Relaxed structures: amorphous As27Ge18Si10Te36.9Se8.1

A learned potential made each cell by melting and quenching, and set its density. DFT then relaxed only the atoms.

A cell of the glass (As22Ge15Se7Si8Te30), relaxed in r2SCAN-D3:
82
Lattice="13.6681 0 0 0 13.6681 0 0 0 13.6681" pbc="T T T"
Te 12.934 2.764 0.021
Si 5.359 4.049 0.033
Te 9.841 13.153 0.049
Se 6.557 11.315 0.06
Te 0.25 12.063 0.214
As 2.697 13.123 0.206
Ge 7.16 6.624 0.443
Te 11.003 9.661 0.364
As 5.949 1.79 0.637
Ge 12.177 0.262 0.926
Ge 1.735 3.175 1.086
Ge 6.484 9.108 1.109
Te 9.515 5.94 1.485
Ge 4.621 11.86 1.569
Se 5.373 5.558 1.758
Te 4.033 9.29 1.936
Te 7.85 2.622 2.229
Si 9.111 0.431 2.333
Te 2.324 0.978 2.305
As 1.641 5.28 2.408
Ge 10.132 8.267 2.683
Se 11.264 0.999 3.051
Te 12.792 5.004 3.079
Te 0.631 8.715 3.227
Ge 5.379 0.005 3.342
Te 7.637 8.84 3.386
Te 7.863 12.512 3.737
As 0.021 12.325 4.122
Si 13.288 6.912 4.667
Te 11.184 11.718 4.662
As 3.584 2.588 4.755
Ge 2.381 4.72 4.763
Te 3.685 12.385 5.068
As 0.782 10.276 5.346
Te 4.441 6.249 5.388
As 11.291 7.935 5.36
Te 8.067 6.064 5.817
Si 0.308 0.118 6.005
Si 2.552 0.821 5.998
Te 12.089 1.815 6.272
As 12.172 9.99 6.343
As 0.709 5.665 6.365
As 10.371 4.948 6.452
Te 6.761 1.288 6.646
Te 8.5 10.125 6.791
Ge 4.642 2.8 6.986
As 2.415 7.306 7.229
As 11.088 6.996 7.645
Si 8.796 7.737 7.575
Ge 5.14 5.142 7.769
Se 3.03 1.416 8.157
Te 13.555 12.605 8.175
As 1.971 11.008 8.322
Se 5.376 11.789 8.266
Te 9.482 3.763 8.626
Si 6.505 0.034 8.805
Ge 11.735 2.518 8.788
As 2.898 5.557 8.899
As 5.312 8.144 8.85
Te 0.711 8.798 9.114
Si 8.965 10.921 9.154
Se 8.673 13.178 9.428
As 7.602 7.439 9.646
Te 0.1 3.772 9.834
Se 11.117 10.615 9.854
Ge 5.402 10.251 10.106
Te 5.365 1.417 10.62
As 4.14 6.846 10.573
Te 2.221 12.194 10.649
Te 11.482 0.824 10.755
As 7.794 9.612 10.789
Ge 2.388 8.457 11.154
Te 10.579 6.715 11.253
As 0.196 1.695 11.423
Ge 10.21 9.223 11.608
As 3.687 10.46 11.864
Te 8.785 3.485 12.14
As 6.744 5.131 12.067
As 7.361 1.293 12.311
Te 3.072 3.769 12.593
Te 0.988 7.779 13.18
Ge 11.937 7.091 13.568

A cell of the glass (As22Ge14Se6Si8Te30), relaxed in r2SCAN-D3:
80
Lattice="13.5614 0 0 0 13.5614 0 0 0 13.5614" pbc="T T T"
Se 8.409 2.822 0.046
Te 6.269 7.144 0.355
Te 9.102 10.628 0.468
Se 10.103 6.588 0.571
As 0.421 3.488 0.704
As 7.425 1.052 1.31
As 0.334 5.969 1.499
Ge 12.077 0.044 1.727
Si 5.267 2.033 1.702
Te 11.727 2.677 1.763
Te 12.53 9.131 1.842
Te 1.083 13.181 1.855
Te 2.82 6.711 2.046
As 4.244 0.028 2.621
Si 10.754 7.496 2.55
As 6.234 12.055 2.685
Se 5.357 3.811 3.141
Se 8.846 8.402 3.465
Se 10.941 12.559 3.501
Te 5.191 9.844 3.61
Te 8.338 1.456 3.748
As 1.274 11.547 3.869
As 11.654 5.8 4.004
Ge 12.409 10.763 4.32
Te 1.373 3.898 4.616
Si 7.129 12.961 4.709
Ge 3.905 3.163 4.92
As 3.798 0.673 4.962
As 9.567 5.19 5.117
Te 5.316 6.568 5.258
Te 1.196 8.291 5.35
Si 9.002 7.466 5.549
As 8.407 11.118 5.738
Ge 12.532 7.141 5.889
As 1.399 12.989 5.931
Te 11.316 1.916 6.084
As 6.17 10.056 6.1
As 5.592 13.481 6.369
As 4.913 4.447 6.836
As 7.017 7.767 6.808
As 3.07 11.278 6.893
Ge 10.904 4.31 7.024
Te 10.713 8.679 6.958
Si 1.079 4.292 7.09
Te 12.73 11.759 7.185
Ge 1.057 9.961 7.376
Te 7.887 1.923 7.467
As 2.952 5.61 7.806
As 12.814 5.632 7.783
Ge 10.177 0.345 8.084
Te 7.715 11.584 8.293
Te 0.624 2.186 8.412
Ge 9.394 3.621 8.882
Te 4.272 1.902 9.177
Te 3.548 11.901 9.404
Te 1.014 8.644 9.599
Si 6.679 2.172 9.728
Te 5.085 8.022 9.86
Te 10.846 1.888 10.349
Ge 9.108 10.473 10.282
Te 7.467 4.501 10.427
Te 2.937 5.147 10.386
Te 9.14 7.808 10.359
Si 3.197 9.621 10.448
Ge 1.065 3.321 10.713
As 7.185 0.157 10.917
Te 11.398 11.665 10.881
Si 3.899 1.563 11.696
Ge 6.935 8.361 11.708
Te 1.489 0.944 11.891
As 7.378 10.785 12.067
As 12.854 4.275 12.189
Ge 9.11 0.983 12.262
Se 5.226 13.388 12.355
Te 0.23 6.73 12.57
Ge 11.236 8.495 12.956
Te 3.135 9.843 12.957
As 3.692 7.233 13.198
Ge 10.603 12.682 13.216
Te 4.365 3.441 13.301

A cell of the glass (As22Ge15Se7Si8Te30), relaxed in r2SCAN-D3:
82
Lattice="13.6681 0 0 0 13.6681 0 0 0 13.6681" pbc="T T T"
Te 5.668 11.053 0.4
Te 3.808 2.011 0.544
Te 0.576 4.559 0.729
Te 0.06 8.426 0.69
As 10.142 1.215 0.785
As 9.458 10.98 1.041
Te 7.546 1.057 1.135
As 5.751 3.698 1.086
Ge 1.386 10.598 1.191
Ge 7.452 12.224 1.894
Se 13.366 12.168 1.861
As 3.203 7.639 2.226
Te 9.429 4.926 2.846
Ge 2.239 1.929 2.894
As 13.108 6.499 3.218
Te 2.948 10.113 3.202
Te 5.547 7.005 3.264
Ge 5.06 4.417 3.372
Te 12.872 2.458 3.605
Te 8.963 8.705 3.618
Se 4.262 0.686 3.694
Se 9.985 13.35 3.75
Ge 1.851 6.245 3.852
As 2.821 4.01 4.234
As 11.602 4.639 4.214
Te 6.721 11.741 4.422
Se 12.418 9.914 4.907
Ge 11.341 1.033 5.128
Te 6.563 3.216 5.163
As 12.063 7.541 5.201
Ge 8.361 5.085 5.321
Si 10.164 10.06 5.4
Si 9.021 12.13 5.441
Ge 8.034 7.55 5.794
Ge 4.153 13.62 5.96
Te 2.254 7.541 6.125
Te 2.49 11.597 6.271
As 10.493 4.57 6.53
As 9.873 2.229 6.71
Te 12.519 13.104 6.779
Te 5.97 8.586 6.989
As 13.577 7.314 7.187
Se 8.208 13.037 7.41
Te 2.289 1.493 7.495
Te 9.807 8.612 7.454
Te 13.474 4.679 7.586
As 4.36 5.206 7.742
Ge 4.986 1.085 8.095
Ge 2.279 4.015 8.319
As 11.538 1.293 8.379
Te 7.911 5.017 8.725
Ge 2.545 11.706 8.874
Si 9.801 13.497 9.062
Ge 6.683 7.306 9.186
Te 2.484 9.183 9.468
As 5.55 4.021 9.555
Te 4.744 12.699 9.775
As 4.538 6.271 9.947
Te 0.334 12.789 9.926
Te 10.626 11.298 10.034
Te 8.397 1.305 10.586
Te 10.61 7.329 10.558
Si 8.267 8.342 10.739
As 8.098 10.732 10.687
Te 2.417 2.898 10.763
Te 0.376 6.517 10.761
As 12.266 2.546 11.383
As 13.624 10.988 11.829
As 3.346 9.383 11.948
Si 10.042 2.343 12.3
Ge 12.705 4.866 12.275
Se 8.982 4.364 12.671
As 2.237 11.442 12.711
Ge 1.964 7.358 12.774
As 10.618 6.099 12.911
Se 7.521 7.973 12.892
Si 2.636 4 13.034
Si 7.84 10.253 13.056
As 10.232 12.758 13.157
Te 13.446 1.292 13.388
Si 12.605 12.565 13.377
Te 4.367 5.722 13.546

A cell of the glass (As22Ge15Se6Si8Te30), relaxed in r2SCAN-D3:
81
Lattice="13.6094 0 0 0 13.6094 0 0 0 13.6094" pbc="T T T"
Te 9.802 9.861 0.013
As 4.643 12.677 0.025
Si 7.284 10.038 0.111
As 0.126 5.811 0.377
As 1.023 9.356 0.488
Te 11.121 2.647 0.909
Te 8.422 13.28 0.861
Te 1.251 1.644 1.376
Te 4.494 5.568 1.351
As 1.35 11.687 1.369
Te 11.328 6.623 1.64
As 5.379 0.644 1.795
As 12.556 11.968 1.793
Ge 13.276 3.942 1.923
As 6.155 10.267 2.185
Ge 12.531 0.74 2.523
Te 8.24 7.002 2.478
As 6.873 12.549 2.852
Ge 3.205 1.077 3.131
As 7.895 9.247 3.648
Te 2.015 10.699 3.727
Te 0.874 6.859 3.89
Se 4.382 7.75 4.133
Te 2.987 3.341 4.41
Ge 13.528 4.403 4.656
Te 6.641 4.726 4.744
Te 11.742 10.077 4.66
Ge 2.218 13.049 4.778
Te 13.45 0.598 5.206
Ge 8.673 2.994 5.223
Si 6.213 8.627 5.201
Se 5.881 0.927 5.4
Te 10.737 4.922 5.398
Si 2.678 7.328 5.623
Si 5.117 3.052 5.742
Te 5.67 11.005 5.86
Ge 11.765 12.293 5.989
Te 9.45 13.399 6.256
As 10.978 8.512 6.671
Te 1.712 9.279 6.954
As 8.823 9.681 7.027
Se 3.54 5.868 7.074
Te 7.433 7.454 7.069
Se 13.514 5.86 7.346
Te 2.837 13.083 7.421
Ge 3.837 10.624 7.621
Se 8.282 3.048 7.744
Ge 5.518 0.324 7.8
Si 11.626 4.706 7.78
Si 9.864 1.485 8.139
Te 4.808 2.964 8.336
As 12.081 2.433 8.446
Te 12.727 12.046 8.414
Te 2.003 2.775 8.642
Ge 11.709 9.609 8.764
Ge 1.796 5.508 8.94
Te 10.094 6.055 9.285
Te 5.177 9.911 9.745
Te 9.257 10.123 9.69
As 9.416 0.722 10.331
As 13.259 8.648 10.388
Ge 10.814 12.297 10.426
Si 11.361 2.049 10.737
As 2.868 9.216 10.836
Te 1.824 11.633 10.835
Ge 11.76 6.866 11.154
Se 4.002 6.003 11.358
Te 4.102 0.72 11.656
Te 13.341 0.695 11.681
As 13.066 4.898 11.813
Ge 13.507 10.437 12.138
Te 5.888 2.733 12.177
As 10.826 3.887 12.182
Te 7.952 6.211 12.329
As 6.449 8.332 12.284
As 6.908 12.163 12.646
As 3.755 4.113 12.87
As 11.981 12.346 12.916
Ge 10.184 7.347 13.034
Si 4.482 7.317 13.181
As 3.374 9.417 13.259

A cell of the glass (As22Ge14Se7Si8Te30), relaxed in r2SCAN-D3:
81
Lattice="13.6204 0 0 0 13.6204 0 0 0 13.6204" pbc="T T T"
As 10.604 6.714 0.263
Se 0.042 13.297 0.604
Ge 0.914 7.477 0.713
Te 7.332 9.321 0.85
Te 9.265 13.534 0.777
Ge 12.195 8.434 1.081
Ge 11.67 0.948 1.247
As 3.423 9.837 1.165
As 4.585 12.063 1.28
Si 11.528 4.863 1.442
Se 4.619 6.203 1.919
Ge 9.188 7.808 1.988
Te 6.709 2.534 2.071
Si 4.574 3.932 2.05
Te 0.249 5.298 2.249
Ge 6.548 11.137 2.561
Ge 1.087 12.501 2.615
Te 1.516 9.928 2.963
As 3.45 13.327 3.036
Te 7.915 5.962 3.238
Se 11.041 8.709 3.365
Te 8.421 12.797 3.358
Te 10.268 4.619 3.713
Te 11.817 1.295 3.831
Se 3.303 3.275 3.854
As 12.955 12.62 4.34
Te 5.423 9.964 4.594
Ge 11.768 6.721 4.902
Si 3.953 11.979 5.013
As 5.29 3.179 5.216
As 1.035 13.569 5.838
Te 2.725 6.622 5.866
Te 13.563 3.713 6.213
Te 5.724 13.264 6.284
Te 5.204 5.605 6.368
Te 9.224 9.284 6.375
As 2.059 11.355 6.394
As 9.78 6.744 6.562
As 4.409 1.773 7.08
Te 8.004 3.463 7.117
Te 10.724 13.298 7.219
Si 1.057 5.607 7.493
Se 13.524 7.55 7.587
Si 13.239 0.13 7.76
As 5.134 9.276 8.045
Ge 10.321 2.545 8.213
Ge 7.611 9.086 8.416
As 2.721 12.584 8.432
As 13.22 2.402 8.457
Si 6.254 2.409 8.565
Ge 11.198 7.27 8.573
As 1.939 2.502 9.217
As 7.437 6.752 9.205
Te 12.682 10.294 9.254
As 4.924 7.125 9.365
Ge 10.665 11.93 9.475
As 7.358 0.556 9.578
As 0.506 12.501 9.636
As 1.782 4.921 9.675
Se 11.225 5.01 9.811
Te 4.325 10.991 9.83
Se 5.398 3.899 10.144
As 9.175 2.009 10.398
Te 8.543 10.648 10.365
Ge 2.361 9.016 10.732
Si 13.281 4.987 10.806
Te 10.835 0.204 11.291
Ge 10.48 8.718 11.255
Te 1.06 1.489 11.462
Te 5.866 0.347 11.733
Te 8.225 7.029 11.659
Te 13.579 7.324 11.757
Te 4.686 8 11.863
Si 5.68 2.811 12.152
As 0.11 3.603 12.739
Te 1.741 10.515 12.877
Te 7.518 3.938 13.438
Te 11.138 10.397 13.433
As 11.377 3.033 13.45
Te 3.482 3.121 13.497
Ge 3.187 6.139 13.493

A cell of the glass (As22Ge15Se7Si8Te30), relaxed in r2SCAN-D3:
82
Lattice="13.6681 0 0 0 13.6681 0 0 0 13.6681" pbc="T T T"
As 1.668 6.878 0.173
Ge 0.416 3.007 0.423
Te 7.036 5.873 0.509
Ge 9.049 12.888 0.538
As 6.839 9.811 0.594
Te 12.946 5.786 0.844
Te 13.291 9.824 0.901
Ge 12.609 13.417 1.141
Ge 3.115 1.031 1.454
Te 8.124 1.388 1.694
Te 11.972 2.169 2.03
As 1.868 10.712 1.982
As 9.759 11.111 2.077
Se 2.152 3.071 2.537
Se 9.941 4.54 2.5
Te 2.901 6.601 2.467
As 12.134 11.462 2.594
As 3.477 9.122 2.997
Ge 8.034 6.012 3.058
Se 9.543 8.024 3.072
Te 3.923 13.048 3.234
Te 5.563 3.487 3.525
Si 0.139 2.863 3.742
As 8.063 0.808 4.22
Ge 8.865 12.114 4.15
Te 13.405 5.23 4.328
Ge 5.561 1.065 4.441
Ge 10.681 4.725 4.838
As 7.147 10.523 4.819
Te 13.65 9.262 4.886
As 8.488 8.502 5.121
Si 2.498 9.126 5.197
Se 0.526 13.239 5.214
Te 10.813 1.948 5.476
Si 13.27 1.619 5.678
As 10.649 11.737 5.903
Si 5.127 4.115 6.083
Te 3.381 6.855 6.142
Ge 13.09 11.379 6.334
As 10.419 9.321 6.406
Te 3.191 11.209 6.475
Te 4.668 1.635 6.831
Te 7.603 4.914 6.763
Ge 7.227 10.804 7.265
As 0.561 2.585 7.65
Te 7.589 13.319 7.804
Te 12.628 4.671 7.929
Ge 4.971 10.049 7.957
As 4.943 7.547 8.122
Si 9.996 12.654 8.057
As 8.474 2.981 8.247
As 9.007 9.412 8.379
Si 12.77 10.813 8.748
Se 10.788 0.89 9.079
Te 0.41 8.822 9.231
Ge 13.143 1.124 9.315
Ge 10.429 4.146 9.308
Se 9.716 6.411 9.448
Ge 4.875 3.566 9.581
As 10.448 10.992 9.635
Te 0.575 12.521 9.899
As 3.422 7.535 10.104
Te 4.727 11.243 10.251
Te 7.312 3.183 10.64
Te 0.86 4.741 10.669
As 11.352 7.635 10.713
Te 3.535 1.67 10.94
Se 7.069 8.022 10.87
Si 4.994 8.942 11.251
As 13.138 2.52 11.426
Te 4.579 5.582 11.517
As 10.91 3.591 11.657
Ge 12.276 5.656 11.913
Te 7.342 11.761 12.587
Te 11.1 13.419 12.689
As 2.464 4.724 12.867
Si 7.791 7.964 13.083
Te 10.272 8.32 13.125
Te 3.078 10.926 13.322
Te 4.95 1.724 13.365
Te 1.235 0.065 13.553
As 4.648 8.879 13.575
